Relaxed surfaces of Te2As15S16Br15 (P1)

Miller indices refer to the conventional cell with roughly a = 8.3 Å, b = 8.0 Å, c = 18.1 Å, alpha = 90.1°, beta = 94.2°, gamma = 90.2°. A slab's termination, or an adsorbate's site, needn't be the most stable one. Unless it was free, the lattice is the bulk crystal's, which may come from another functional.

A (102) slab (30 As, 30 Br, 32 S and 4 Te atoms), relaxed in r2SCAN+rVV10 with the first 32 atoms held:
96
Lattice="8.164 0 0 0.0645 25.7476 0 0 0 24.0998" pbc="T T F"
S 1.907 1.209 10.227
S 5.948 1.166 10.221
S 0.212 7.586 10.311
S 4.29 7.593 10.304
S 1.919 14.048 10.327
S 5.953 14.043 10.331
S 0.181 20.512 10.299
S 4.409 20.458 10.379
Br 0.113 24.101 10.725
Br 2.032 4.748 10.803
Br 6.107 4.756 10.788
Br 0.091 11.222 10.832
Br 4.167 11.203 10.821
Br 4.311 24.084 10.782
Br 2.004 17.658 10.905
Br 6.12 17.592 10.964
Br 2.137 9.131 13.136
Br 6.188 9.127 13.14
Br 8.086 2.659 13.152
Br 4.064 15.549 13.216
Br 8.163 15.544 13.227
Br 2.122 21.926 13.177
Br 6.224 22.012 13.244
S 4.297 2.857 13.264
Te 2.3 25.389 13.429
S 3.91 6.27 13.639
S 8.012 6.31 13.641
S 2.253 12.714 13.709
S 6.336 12.718 13.704
S 3.96 19.15 13.722
S 8.012 19.173 13.746
S 6.33 25.542 13.714
Br 2.125 3.2 7.127
Br 6.17 3.198 7.133
Br 4.07 9.623 7.212
Br 8.155 9.629 7.22
Br 2.094 15.985 7.176
Br 6.204 16.078 7.242
Br 8.155 22.481 7.154
S 4.423 22.67 7.278
Te 2.325 19.456 7.375
S 3.906 0.341 7.622
S 8.003 0.386 7.627
S 2.254 6.79 7.697
S 6.34 6.793 7.694
S 3.951 13.219 7.712
S 8.004 13.238 7.739
S 6.345 19.609 7.714
Te 2.961 21.775 8.793
As 3.487 2.197 8.889
As 7.495 2.204 8.926
As 6.758 21.488 8.945
As 5.566 25.07 8.893
As 0.694 5.771 9.027
As 4.769 5.781 9.015
As 2.728 8.61 8.983
As 6.816 8.605 8.987
As 5.511 12.211 9.049
As 3.474 15.041 8.989
As 7.528 15.058 9.028
As 1.466 25.143 8.955
As 1.42 12.226 9.052
As 4.772 18.62 9.084
As 0.524 18.584 9.181
Te 2.886 1.957 14.831
As 5.474 5.24 14.938
As 3.485 8.108 14.918
As 7.514 8.118 14.936
As 6.702 1.655 14.958
As 1.395 5.308 14.98
As 0.695 11.693 15.035
As 4.772 11.7 15.028
As 2.727 14.53 14.995
As 6.815 14.526 14.997
As 3.481 20.966 15.004
As 7.532 20.984 15.043
As 5.512 18.133 15.056
As 1.417 18.15 15.057
As 4.773 24.55 15.1
As 0.523 24.491 15.209
S 5.947 7.106 16.232
S 0.131 0.69 16.308
S 1.901 7.124 16.251
S 0.215 13.512 16.323
S 4.299 13.519 16.316
S 1.914 19.973 16.335
S 5.949 19.967 16.343
S 4.36 0.644 16.399
Br 0.057 4.308 16.758
Br 4.189 4.318 16.818
Br 2.039 10.69 16.801
Br 6.112 10.69 16.797
Br 4.159 17.128 16.823
Br 0.085 17.151 16.836
Br 2.017 23.583 16.907
Br 6.136 23.518 16.969

A (102) slab (30 As, 30 Br, 32 S and 4 Te atoms), relaxed in r2SCAN+rVV10 with the first 32 atoms held:
96
Lattice="8.164 0 0 0.0645 25.7476 0 0 0 26.4543" pbc="T T F"
Te 2.877 1.961 11.179
As 5.506 5.247 11.243
As 6.69 1.657 11.308
As 1.412 5.318 11.306
As 3.5 8.122 11.259
As 7.51 8.124 11.291
As 2.723 14.534 11.344
As 6.814 14.53 11.346
As 0.69 11.697 11.378
As 4.764 11.708 11.366
As 5.521 18.138 11.395
As 1.426 18.157 11.398
As 3.488 20.967 11.355
As 7.538 20.987 11.392
As 4.756 24.551 11.425
As 0.509 24.496 11.55
S 1.909 7.136 12.582
S 5.95 7.092 12.576
S 4.347 0.637 12.734
S 0.119 0.691 12.653
S 0.214 13.513 12.666
S 4.292 13.519 12.659
S 1.921 19.974 12.681
S 5.956 19.97 12.686
Br 0.05 4.28 13.079
Br 4.248 4.263 13.136
Br 6.109 10.682 13.142
Br 2.034 10.675 13.158
Br 0.093 17.149 13.187
Br 4.169 17.13 13.176
Br 6.122 23.518 13.318
Br 2.006 23.584 13.259
Br 4.022 24.32 7.655
Br 8.122 2.623 9.517
Br 2.133 9.141 9.502
Br 6.179 9.132 9.504
Br 4.065 15.538 9.574
Br 8.155 15.542 9.58
Br 2.049 21.863 9.596
Br 6.212 22.005 9.626
Te 2.41 25.348 9.61
S 4.364 2.911 9.703
S 3.903 6.27 9.985
S 8.013 6.313 9.983
S 2.256 12.712 10.057
S 6.342 12.715 10.053
S 3.958 19.142 10.071
S 7.994 19.152 10.105
S 6.339 25.538 10.074
Br 2.027 2.159 15.536
Br 0.04 8.621 15.544
Br 1.974 14.935 15.525
Br 6.104 15.001 15.54
Br 6.124 2.245 15.622
S 4.438 8.81 15.634
Br 4.09 21.481 15.556
Br 8.186 21.472 15.566
Te 2.346 5.573 15.825
S 2.273 18.644 16.049
S 6.393 5.741 16.139
S 3.863 12.151 16.051
S 6.347 18.653 16.052
S 3.928 25.111 16.063
S 7.979 25.137 16.087
S 7.798 12.134 16.15
Te 3.01 7.921 17.191
As 3.393 14.03 17.295
As 2.747 20.473 17.324
As 6.839 20.472 17.332
As 3.393 1.174 17.353
As 7.444 1.191 17.396
As 6.837 7.61 17.359
As 1.303 11.204 17.411
As 5.424 11.237 17.363
As 7.395 14.069 17.37
As 0.704 17.644 17.373
As 4.777 17.655 17.375
As 1.391 24.111 17.389
As 5.483 24.094 17.392
As 4.837 4.774 17.539
As 0.581 4.694 17.619
S 1.826 0.178 18.681
S 5.859 0.171 18.694
S 0.271 6.658 18.706
S 1.864 13.001 18.672
S 5.806 13.087 18.673
S 0.235 19.455 18.666
S 4.309 19.465 18.665
S 4.452 6.638 18.81
Br 2.045 16.606 19.137
Br 6.13 16.625 19.146
Br 8.172 10.215 19.237
Br 0.062 23.096 19.165
Br 4.13 23.072 19.153
Br 2.079 3.79 19.315
Br 6.189 3.761 19.403

A (101) slab (30 As, 30 Br, 32 S and 4 Te atoms), relaxed in r2SCAN+rVV10 with the first 45 atoms held:
96
Lattice="8.164 0 0 0.0624 20.7111 0 0 0 29.9951" pbc="T T F"
S 4.297 4.108 11.316
S 1.919 15.67 11.75
S 5.953 15.664 11.753
As 4.754 20.414 11.875
As 0.507 20.325 11.978
As 6.69 2.469 12.59
Te 2.877 2.796 12.555
S 3.91 7.266 12.664
S 8.012 7.304 12.678
Br 6.188 10.145 13.015
Br 2.137 10.151 13.013
Br 6.12 18.877 13.387
Br 2.004 18.958 13.35
S 0.119 1.153 13.598
As 5.506 5.923 13.569
S 4.347 1.079 13.659
As 1.412 5.973 13.651
As 3.5 8.669 14.418
As 7.51 8.663 14.449
S 2.253 13.413 14.6
S 6.336 13.419 14.597
Br 0.05 4.465 15.046
Br 4.064 16.269 14.951
Br 8.163 16.261 14.959
Br 4.248 4.432 15.096
S 1.909 7.343 15.398
S 5.95 7.302 15.38
As 0.69 12.057 15.569
As 4.764 12.071 15.56
As 2.723 14.782 16.359
As 6.814 14.777 16.36
S 3.96 19.569 16.479
S 8.012 19.583 16.509
Br 2.059 1.672 16.762
Br 6.161 1.735 16.852
Br 2.034 10.562 16.976
Br 6.109 10.574 16.963
S 0.214 13.421 17.328
S 4.292 13.429 17.323
As 1.426 18.233 17.461
As 5.521 18.216 17.454
Te 2.238 4.913 18.008
As 3.425 0.224 18.235
As 7.475 0.232 18.276
S 6.268 4.977 18.325
S 2.232 9.478 7.144
S 6.321 9.484 7.14
Br 4.071 12.333 7.485
Br 8.156 12.341 7.495
As 0.697 8.113 8.167
As 4.781 8.12 8.155
As 2.738 10.848 8.887
As 6.821 10.849 8.888
S 3.948 15.622 9.01
S 8.001 15.634 9.041
Br 2.095 18.435 9.294
Br 6.202 18.499 9.376
Br 2.047 6.627 9.514
Br 6.131 6.638 9.5
S 0.213 9.504 9.888
S 4.294 9.501 9.881
As 1.415 14.288 10.012
As 5.506 14.273 10.004
Te 2.243 0.996 10.515
As 3.474 17.005 10.755
As 7.525 17.012 10.796
S 6.272 1.041 10.859
Br 8.084 3.945 11.163
Br 0.08 12.818 11.433
Br 4.154 12.802 11.417
Br 8.096 7.884 18.616
S 4.315 8.045 18.808
Br 4.164 16.738 18.849
Br 0.09 16.754 18.868
S 1.919 19.6 19.218
S 5.953 19.592 19.223
As 4.712 3.628 19.365
As 0.462 3.539 19.453
Te 2.892 6.724 20.028
As 6.708 6.401 20.052
S 3.894 11.164 20.15
S 7.984 11.19 20.15
Br 2.099 14.056 20.468
Br 6.155 14.063 20.467
Br 1.957 2.177 20.813
Br 6.076 2.095 20.854
S 4.365 5.011 21.144
S 0.135 5.084 21.068
As 5.457 9.829 21.134
As 1.374 9.877 21.181
As 3.453 12.6 21.851
As 7.488 12.6 21.859
Br 0.04 8.399 22.588
Br 4.168 8.398 22.657
S 1.897 11.267 22.896
S 5.954 11.264 22.88

A (100) slab (30 As, 30 Br, 32 S and 4 Te atoms), relaxed in r2SCAN+rVV10 with the first 44 atoms held:
96
Lattice="8.164 0 0 0.0604 18.3672 0 0 0 29.7548" pbc="T T F"
S 3.91 7.597 11.623
S 8.012 7.627 11.651
S 3.958 16.731 11.691
S 8.01 16.733 11.724
As 5.506 6.002 11.904
As 1.412 6.015 11.999
As 1.424 15.112 12.045
As 5.519 15.1 12.031
Br 4.248 4.02 12.693
Br 0.05 4.069 12.661
Br 0.091 13.18 12.739
Br 4.167 13.172 12.719
Br 2.059 0.821 13.094
Br 2.137 10.091 13.115
Br 6.188 10.085 13.115
Br 6.161 0.842 13.201
As 7.51 8.148 13.822
As 3.5 8.166 13.797
As 3.486 17.266 13.85
As 7.536 17.257 13.891
S 5.95 6.527 14.119
S 1.909 6.556 14.153
S 1.919 15.647 14.205
S 5.953 15.641 14.205
Te 2.238 3.275 15.55
S 6.268 3.205 15.865
S 2.253 12.427 15.891
S 6.336 12.433 15.89
As 4.693 1.564 16.247
As 0.69 10.794 16.225
As 4.764 10.81 16.223
As 0.447 1.441 16.306
Br 2.034 8.856 16.903
Br 6.109 8.872 16.896
Br 6.12 17.912 17.004
Br 2.004 18 17.003
Br 8.088 5.739 17.313
Br 4.064 14.894 17.373
Br 8.163 14.882 17.377
S 4.299 5.816 17.527
As 6.692 3.8 18.026
Te 2.879 4.114 18.126
As 2.723 12.962 18.055
As 6.814 12.957 18.053
Te 2.218 2.805 7.017
S 6.26 2.658 7.447
S 2.24 11.878 7.474
S 6.333 11.891 7.473
As 0.498 0.913 7.848
As 4.79 10.237 7.844
As 4.733 0.983 7.891
As 0.703 10.22 7.854
Br 2.054 8.308 8.476
Br 6.14 8.331 8.466
Br 2.034 17.482 8.51
Br 6.141 17.418 8.612
Br 8.088 5.218 8.887
Br 4.08 14.35 8.94
Br 8.178 14.347 8.953
S 4.363 5.284 9.076
As 6.759 3.27 9.588
Te 2.914 3.606 9.609
As 2.75 12.428 9.624
As 6.838 12.428 9.626
S 0.202 1.663 9.948
S 4.319 1.567 10.032
S 0.223 10.784 9.991
S 4.304 10.788 9.983
S 4.349 2.094 18.436
S 0.121 2.188 18.41
S 0.213 11.322 18.385
S 4.291 11.331 18.384
S 3.896 8.104 20.041
S 7.988 8.126 20.056
S 3.979 17.314 20.089
S 8.049 17.318 20.1
As 5.458 6.484 20.394
As 1.372 6.502 20.464
As 1.438 15.676 20.458
As 5.528 15.671 20.453
Br 0.108 13.748 21.134
Br 4.187 13.749 21.127
Br 0.042 4.578 21.152
Br 4.167 4.553 21.193
Br 2.104 10.615 21.514
Br 6.16 10.621 21.516
Br 2.087 1.414 21.58
Br 6.168 1.416 21.629
As 3.455 8.721 22.179
As 7.49 8.716 22.189
As 3.491 17.875 22.225
As 7.569 17.867 22.241
S 1.901 7.076 22.594
S 5.955 7.078 22.573
S 1.953 16.217 22.606
S 6.026 16.211 22.607

A (001) slab (15 As, 15 Br, 16 S and 2 Te atoms), relaxed in r2SCAN+rVV10 with the first 24 atoms held:
48
Lattice="8.164 0 0 0.0021 8.4379 0 0 0 34.0689" pbc="T T F"
Br 0.05 2.1 13.109
Br 4.248 2.129 13.16
Te 2.879 7.556 13.424
As 6.692 7.435 13.731
Te 2.238 4.93 14.091
S 6.268 5.241 14.182
S 0.121 7.714 15.364
S 4.349 7.734 15.459
As 4.693 5.514 15.845
As 0.447 5.564 15.972
Br 2.059 2.318 16.379
Br 6.161 2.426 16.365
Br 1.944 6.141 17.821
Br 6.06 6.136 17.909
As 3.425 2.947 18.347
As 7.475 2.987 18.358
S 3.898 0.757 18.738
S 7.95 0.79 18.739
S 1.859 3.194 19.985
S 5.893 3.194 19.991
As 1.363 1.004 20.377
As 5.459 0.989 20.388
Br 4.003 6.305 20.945
Br 8.102 6.309 20.957
Br 2.105 2.858 7.123
Br 6.146 2.875 7.128
As 3.475 3.408 9.018
As 7.484 3.443 9.045
S 3.905 1.227 9.518
S 7.999 1.265 9.487
S 1.922 3.722 10.692
S 5.963 3.693 10.718
As 5.497 1.468 11.13
As 1.395 1.562 11.121
Br 8.088 6.837 11.746
S 4.32 7.063 11.708
Br 0.035 1.575 22.354
Br 4.113 1.553 22.363
As 2.668 6.838 22.926
As 6.755 6.839 22.928
S 2.165 4.659 23.295
S 6.248 4.66 23.292
S 0.145 7.084 24.59
S 4.229 7.082 24.582
As 0.631 4.901 24.983
As 4.711 4.899 24.979
Br 1.985 5.375 26.909
Br 6.063 5.372 26.907

A (10-1) slab (30 As, 30 Br, 32 S and 4 Te atoms), relaxed in r2SCAN+rVV10 with the first 48 atoms held:
96
Lattice="8.164 0 0 0.0583 19.7016 0 0 0 30.9948" pbc="T T F"
S 8.008 17.839 11.694
S 3.956 17.853 11.664
As 6.69 3.454 11.865
Br 8.086 5.512 12.049
Te 2.877 3.695 12.09
S 4.297 5.49 12.276
Br 2.032 8.505 13.011
Br 6.107 8.523 13.011
As 0.688 10.547 13.226
As 4.762 10.562 13.231
S 1.917 15.798 13.473
S 5.951 15.792 13.471
S 2.251 12.166 13.622
S 6.334 12.172 13.624
As 3.484 17.413 13.845
As 7.534 17.387 13.878
Br 2.117 19.474 13.982
Br 6.22 19.447 14.088
Br 4.248 2.836 14.987
Br 0.05 2.894 14.979
As 5.506 4.965 15.121
As 1.412 4.936 15.212
S 0.212 10.103 15.407
S 4.29 10.112 15.41
S 3.91 6.527 15.549
S 8.012 6.542 15.587
As 2.721 11.725 15.807
As 6.812 11.722 15.803
Br 4.062 13.763 16.015
Br 8.161 13.751 16.015
Br 6.118 16.649 16.973
Br 2.002 16.73 17.009
As 0.505 18.662 17.151
As 4.752 18.798 17.151
Te 2.238 0.942 17.251
S 5.95 4.493 17.348
S 1.909 4.505 17.39
S 6.268 0.744 17.507
As 3.5 6.113 17.757
As 7.51 6.085 17.772
Br 2.137 8.144 17.963
Br 6.188 8.14 17.96
Br 0.091 11.097 18.943
Br 4.167 11.099 18.921
As 1.424 13.141 19.141
As 5.519 13.136 19.124
S 4.407 18.343 19.358
S 0.179 18.438 19.374
Br 0.082 6.079 7.047
Br 4.187 6.088 6.997
As 5.528 8.079 7.341
As 1.449 8.065 7.363
S 3.974 9.715 7.74
S 8.062 9.697 7.764
Br 6.019 0.011 9.193
Br 1.928 0.095 9.22
As 0.439 1.998 9.333
As 4.682 2.101 9.369
Te 2.175 4.034 9.399
S 1.929 7.618 9.53
S 5.977 7.589 9.503
S 6.218 3.802 9.66
As 7.529 9.219 9.93
As 3.477 9.263 9.918
Br 6.21 11.249 10.136
Br 2.126 11.268 10.137
Br 4.157 14.216 11.042
Br 0.077 14.211 11.08
As 1.413 16.219 11.302
As 5.51 16.214 11.283
S 4.329 1.713 11.573
S 0.109 1.823 11.555
S 3.97 14.768 19.497
S 8.033 14.769 19.515
As 6.694 0.384 19.71
Br 8.092 2.403 19.908
Te 2.895 0.624 19.957
S 4.34 2.342 20.242
Br 2.07 5.403 20.871
Br 6.141 5.423 20.866
As 0.726 7.428 21.069
As 4.8 7.443 21.073
S 1.944 12.707 21.31
S 6.013 12.698 21.302
S 2.269 9.078 21.432
S 6.354 9.083 21.432
As 7.559 14.34 21.689
As 3.491 14.356 21.674
Br 6.216 16.337 21.947
Br 2.145 16.358 21.891
S 0.216 7.023 23.25
S 4.295 7.029 23.253
As 2.749 8.685 23.607
As 6.836 8.683 23.603
Br 4.093 10.684 23.831
Br 8.179 10.683 23.828

A (10-2) slab (30 As, 30 Br, 32 S and 4 Te atoms), relaxed in r2SCAN+rVV10 with the first 33 atoms held:
96
Lattice="8.164 0 0 0.0562 24.1111 0 0 0 25.4277" pbc="T T F"
As 2.723 4.228 10.838
As 6.814 4.225 10.834
As 3.486 10.244 10.835
As 6.75 16.319 10.832
As 7.536 10.209 10.858
As 3.558 22.397 10.855
As 7.568 22.366 10.861
Te 2.938 16.473 11.123
Br 2.12 12.148 11.636
Br 2.139 0.14 11.711
Br 6.19 0.136 11.707
Br 4.064 6.086 11.699
Br 8.163 6.075 11.695
Br 6.222 12.089 11.727
Br 8.146 18.205 11.677
S 4.357 18.11 11.884
Br 6.12 8.504 13.544
Br 0.093 2.613 13.6
Br 4.169 2.622 13.58
Br 2.004 8.568 13.605
Br 4.308 14.718 13.583
Br 0.111 14.776 13.595
Br 2.092 20.722 13.56
Br 6.167 20.738 13.566
As 5.521 4.482 14.434
As 0.507 10.349 14.368
As 4.754 10.478 14.412
As 5.566 16.687 14.403
As 0.748 22.582 14.428
As 4.822 22.595 14.438
As 1.426 4.48 14.452
As 1.472 16.63 14.48
Te 2.298 12.19 15.108
Br 2.017 2.097 7.149
Br 0.145 20.34 7.122
Br 4.244 20.371 7.058
Br 6.097 2.099 7.152
Br 0.09 8.082 7.202
Br 4.168 8.098 7.167
Br 6.084 13.923 7.198
Br 1.991 13.997 7.247
As 0.676 3.915 8.03
As 4.756 3.919 8.033
As 5.527 9.908 8.036
As 0.504 15.764 7.965
As 4.744 15.846 8.034
As 5.589 22.144 8.027
As 1.43 9.908 8.056
As 1.504 22.125 8.065
Te 2.241 17.667 8.689
S 2.222 5.347 8.921
S 6.306 5.348 8.922
S 8.037 11.331 8.944
S 3.985 11.352 8.918
S 6.278 17.363 8.861
S 4.036 23.542 8.947
S 8.108 23.522 8.973
S 0.201 2.806 9.946
S 6.025 20.967 9.919
S 4.28 2.813 9.951
S 1.929 8.816 9.979
S 5.961 8.81 9.976
S 4.393 14.765 9.994
S 0.172 14.878 10.011
S 1.985 20.992 9.973
S 3.969 5.9 15.318
S 8.032 5.896 15.336
S 6.306 11.933 15.291
S 8.081 18.049 15.337
S 3.98 18.052 15.29
S 2.3 24.006 15.311
S 6.382 24.013 15.312
S 4.385 9.3 16.325
S 0.242 21.473 16.346
S 4.323 21.474 16.349
S 1.944 3.363 16.362
S 6.013 3.357 16.351
S 0.154 9.405 16.377
S 1.998 15.535 16.4
S 6.034 15.532 16.353
As 3.491 4.803 17.243
As 6.727 10.856 17.247
As 2.775 22.909 17.238
As 6.861 22.913 17.234
As 7.559 4.783 17.252
As 7.57 16.94 17.26
As 3.562 16.987 17.256
Te 2.945 10.969 17.551
Br 4.065 0.612 18.105
Br 8.152 0.615 18.1
Br 2.144 6.626 18.098
Br 6.216 6.587 18.146
Br 8.134 12.686 18.097
Br 2.197 18.801 18.101
Br 6.243 18.782 18.105
S 4.419 12.457 18.405
